Computed properties of Y2ZnGe3 (P-6m2)

This crystal was derived from Y2ZnGa3 (P3m1; itself a constructed crystal) by replacing Ga by Ge.

Our DFT code relaxed the cell in r2SCAN, with our DFT code's soft PAW datasets, plane waves to 500 eV, Gaussian smearing of 0.1 eV. A copy was also relaxed with PBEsol (our DFT code).

Computing times, on virtual CPUs of a shared AMD EPYC server
Method | k-points | One run
r2SCAN (our DFT code) | 10×10×6 | 42 s on 1 CPU
PBEsol (our DFT code) | 10×10×6 | 34 s on 1 CPU
r2SCAN+SOC (our DFT code) | 10×10×6 | 1.8 min on 1 CPU
HSE06 (our DFT code) | 8×8×5 | 49 s on 4 CPUs
HSEsol+SOC (our DFT code) | 8×8×5 | 2.4 min on 16 CPUs
One run is the wall time to compute the 6-atom cell from scratch, at fixed geometry with those k-points, plus any analysis of its bands, orbitals and charges, which differs between methods.

The plasma energy is the unscreened one, from the bands' slopes on the Fermi surface, which was sampled on a fine grid of its own, and not on the k-mesh. It is not the plasmon's energy, which is shifted by transitions between bands. Among metals that have been measured, Drude fits to optical data mostly come within 10% of such values for simple and noble metals. They are up to about 40% lower for transition metals and their compounds, and lower still for strongly correlated ones. The mean over directions is a root mean square, and can be far from the value in any one direction: here the values in the basal plane and along c differ by a factor of up to 1.6. The product ρλ of resistivity and mean free path follows from the Fermi surface alone, which was sampled on a fine grid of its own, and not on the k-mesh. It assumes one mean free path λ for all electrons, and gives neither ρ nor λ by itself. The smaller it is, the less resistivity a thin film's or wire's surfaces add. As a guide to real films it is rough: among metals that have been measured, fits to resistivity against thickness match it for some, and are larger for most, at times tenfold. The mean over directions is a harmonic one, and can be far from the value in any one direction: here the values in the basal plane and along c differ by a factor of up to 2.2.

Property | r2SCAN | PBEsol
Formation energy (eV/atom) | −0.670 | −0.666
Volume per atom (Å³) | 20.53 | 19.92
Drude plasma energy (mean over directions), in eV | 3.86 | 3.75
Resistivity times mean free path, ρλ (mean over directions), in 10⁻¹⁶ Ω m² | 24.5 | 24.1

It has no band gap in r2SCAN, and the states at the Fermi level are mainly Y d and Ge p. It has none in HSE06 or HSEsol+SOC either. TM in the program VASP has no result, as its relaxation didn't settle in 14 steps.

At 0 K, the machine-learned potential PET-OMAD-S finds no imaginary vibration in a supercell of 24 atoms.

The crystal is hexagonal, P-6m2 (No. 187), with a = 4.224 Å, c = 7.973 Å. Its sites are Zn 1c (1/3, 2/3, 0); Ge 1d (1/3, 2/3, 1/2), 1e (2/3, 1/3, 0), 1f (2/3, 1/3, 1/2); Y 2g (0, 0, 0.257).